Relaxed surfaces of PrNiGe3 (Cmmm)

Miller indices refer to the conventional cell with roughly a = 4.1 Å, b = 21.9 Å, c = 4.2 Å. A slab's termination, or an adsorbate's site, needn't be the most stable one. Unless it was free, the lattice is the bulk crystal's, which may come from another functional.

A (131) slab with H added as an adsorbate (18 Ge, 1 H, 6 Ni and 6 Pr atoms), relaxed in RPBE with the first 16 atoms held:
31
Lattice="5.9861 0 0 -1.5249 11.9466 0 0 0 22.0772" pbc="T T F"
Ge 4.571 8.588 6.648
Ge 1.615 0.487 6.853
Ge 4.272 0.495 6.947
Ni 2.953 4.534 6.921
Pr -0.079 5.747 7.065
Pr 1.459 9.666 7.097
Ge 1.276 2.947 7.24
Ge 2.88 6.828 7.154
Ge 4.641 2.951 7.253
Ni 4.425 10.812 7.333
Ni -0.012 3.344 9.359
Ge 1.503 7.508 9.377
Ge -0.153 11.312 9.409
Ge 3.087 11.296 9.455
Pr 2.968 4.571 9.716
Pr 4.468 8.5 9.861
Ge 4.351 1.776 10.142
Ge 1.609 1.769 10.151
Ge -0.034 5.577 10.18
Ni 1.446 9.723 10.218
Ge 2.785 10.214 12.228
Ni 2.989 2.289 12.252
Ge 0.09 10.1 12.316
Ge 4.605 6.276 12.419
Pr 0.006 3.435 12.484
Pr 1.541 7.353 12.55
Ge 1.341 0.634 12.683
Ge 4.671 0.692 12.688
Ge 2.887 4.52 12.937
Ni 4.332 8.57 12.865
H 3.34 8.072 13.947

A (131) slab with H added as an adsorbate (18 Ge, 1 H, 6 Ni and 6 Pr atoms), relaxed in RPBE with the first 16 atoms held:
31
Lattice="5.9861 0 0 -1.5249 11.9466 0 0 0 22.0772" pbc="T T F"
Ge 4.571 8.588 6.648
Ge 1.615 0.487 6.853
Ge 4.272 0.495 6.947
Ni 2.953 4.534 6.921
Pr -0.079 5.747 7.065
Pr 1.459 9.666 7.097
Ge 1.276 2.947 7.24
Ge 2.88 6.828 7.154
Ge 4.641 2.951 7.253
Ni 4.425 10.812 7.333
Ni -0.012 3.344 9.359
Ge 1.503 7.508 9.377
Ge -0.153 11.312 9.409
Ge 3.087 11.296 9.455
Pr 2.968 4.571 9.716
Pr 4.468 8.5 9.861
Ge 4.304 1.79 10.079
Ge 1.616 1.757 10.203
Ge -0.061 5.579 10.189
Ni 1.459 9.728 10.212
Ge 0.147 10.141 12.311
Ge 2.778 10.094 12.324
Ni 3.062 2.275 12.42
Pr -0.037 3.388 12.436
Ge 4.735 0.58 12.497
Ge 4.591 6.232 12.491
Pr 1.512 7.351 12.509
Ni 4.479 8.528 12.658
Ge 1.38 0.642 12.798
Ge 2.762 4.572 12.928
H 3.732 3.046 13.606

A (131) slab with H added as an adsorbate (18 Ge, 1 H, 6 Ni and 6 Pr atoms), relaxed in RPBE with the first 16 atoms held:
31
Lattice="5.9861 0 0 -1.5249 11.9466 0 0 0 22.0772" pbc="T T F"
Ge 4.571 8.588 6.648
Ge 1.615 0.487 6.853
Ge 4.272 0.495 6.947
Ni 2.953 4.534 6.921
Pr -0.079 5.747 7.065
Pr 1.459 9.666 7.097
Ge 1.276 2.947 7.24
Ge 2.88 6.828 7.154
Ge 4.641 2.951 7.253
Ni 4.425 10.812 7.333
Ni -0.012 3.344 9.359
Ge 1.503 7.508 9.377
Ge -0.153 11.312 9.409
Ge 3.087 11.296 9.455
Pr 2.968 4.571 9.716
Pr 4.468 8.5 9.861
Ge 1.614 1.759 10.15
Ge 4.36 1.768 10.151
Ge -0.054 5.562 10.212
Ni 1.463 9.73 10.212
Ni 3.019 2.209 12.267
Ge 0.177 10.106 12.324
Ge 2.802 10.119 12.304
Pr 0.062 3.392 12.481
Ge 4.608 6.274 12.498
Pr 1.545 7.316 12.498
Ge 1.353 0.608 12.706
Ge 4.701 0.618 12.669
Ni 4.482 8.549 12.691
Ge 3.006 4.407 12.886
H 1.682 5.12 13.675

A (131) slab with CH3 added as an adsorbate (1 C, 18 Ge, 3 H, 6 Ni and 6 Pr atoms), relaxed in RPBE with the first 16 atoms held:
34
Lattice="5.9861 0 0 -1.5249 11.9466 0 0 0 22.0772" pbc="T T F"
Ge 4.571 8.588 6.648
Ge 1.615 0.487 6.853
Ge 4.272 0.495 6.947
Ni 2.953 4.534 6.921
Pr -0.079 5.747 7.065
Pr 1.459 9.666 7.097
Ge 1.276 2.947 7.24
Ge 2.88 6.828 7.154
Ge 4.641 2.951 7.253
Ni 4.425 10.812 7.333
Ni -0.012 3.344 9.359
Ge 1.503 7.508 9.377
Ge -0.153 11.312 9.409
Ge 3.087 11.296 9.455
Pr 2.968 4.571 9.716
Pr 4.468 8.5 9.861
Ge 1.648 1.784 10.097
Ge 4.356 1.768 10.133
Ge -0.069 5.571 10.189
Ni 1.455 9.733 10.215
Ni 2.913 2.189 12.195
Ge 0.141 10.123 12.31
Ge 2.77 10.113 12.321
Pr -0.035 3.401 12.436
Ge 4.537 6.221 12.429
Pr 1.512 7.302 12.5
Ge 4.651 0.625 12.625
Ni 4.462 8.519 12.643
Ge 2.87 4.414 12.92
Ge 1.394 0.563 13.087
C 1.391 0.454 15.122
H 2.394 0.146 15.446
H -0.875 11.666 15.46
H 1.162 1.436 15.558

A (131) slab with CH3 added as an adsorbate (1 C, 18 Ge, 3 H, 6 Ni and 6 Pr atoms), relaxed in RPBE with the first 16 atoms held:
34
Lattice="5.9861 0 0 -1.5249 11.9466 0 0 0 22.0772" pbc="T T F"
Ge 4.571 8.588 6.648
Ge 1.615 0.487 6.853
Ge 4.272 0.495 6.947
Ni 2.953 4.534 6.921
Pr -0.079 5.747 7.065
Pr 1.459 9.666 7.097
Ge 1.276 2.947 7.24
Ge 2.88 6.828 7.154
Ge 4.641 2.951 7.253
Ni 4.425 10.812 7.333
Ni -0.012 3.344 9.359
Ge 1.503 7.508 9.377
Ge -0.153 11.312 9.409
Ge 3.087 11.296 9.455
Pr 2.968 4.571 9.716
Pr 4.468 8.5 9.861
Ge 1.608 1.769 10.149
Ge 4.355 1.776 10.149
Ge -0.036 5.575 10.183
Ni 1.435 9.719 10.228
Ni 2.988 2.283 12.249
Ge 2.831 10.24 12.159
Ge 0.067 10.082 12.32
Ge 4.605 6.301 12.35
Pr 0.013 3.443 12.486
Pr 1.577 7.374 12.592
Ge 1.339 0.629 12.674
Ge 4.676 0.705 12.702
Ge 2.906 4.516 12.917
Ni 4.279 8.578 12.971
C 3.237 8.188 14.685
H 2.294 8.73 14.893
H 3.131 7.132 14.997
H 3.985 8.639 15.357

A (131) slab (18 Ge, 6 Ni and 6 Pr atoms), relaxed in RPBE with the first 16 atoms held:
30
Lattice="5.9861 0 0 -1.5249 11.9466 0 0 0 22.0772" pbc="T T F"
Ge 4.571 8.588 6.648
Ge 1.615 0.487 6.853
Ge 4.272 0.495 6.947
Ni 2.953 4.534 6.921
Pr -0.079 5.747 7.065
Pr 1.459 9.666 7.097
Ge 1.276 2.947 7.24
Ge 2.88 6.828 7.154
Ge 4.641 2.951 7.253
Ni 4.425 10.812 7.333
Ni -0.012 3.344 9.359
Ge 1.503 7.508 9.377
Ge -0.153 11.312 9.409
Ge 3.087 11.296 9.455
Pr 2.968 4.571 9.716
Pr 4.468 8.5 9.861
Ge 4.345 1.777 10.114
Ge 1.599 1.758 10.178
Ge -0.053 5.564 10.199
Ni 1.462 9.728 10.218
Ni 3.007 2.256 12.239
Ge 0.166 10.125 12.329
Ge 2.791 10.119 12.328
Ge 4.549 6.244 12.423
Pr -0.011 3.405 12.48
Pr 1.526 7.324 12.51
Ge 4.688 0.628 12.622
Ge 1.358 0.637 12.736
Ni 4.481 8.535 12.657
Ge 2.867 4.479 12.931
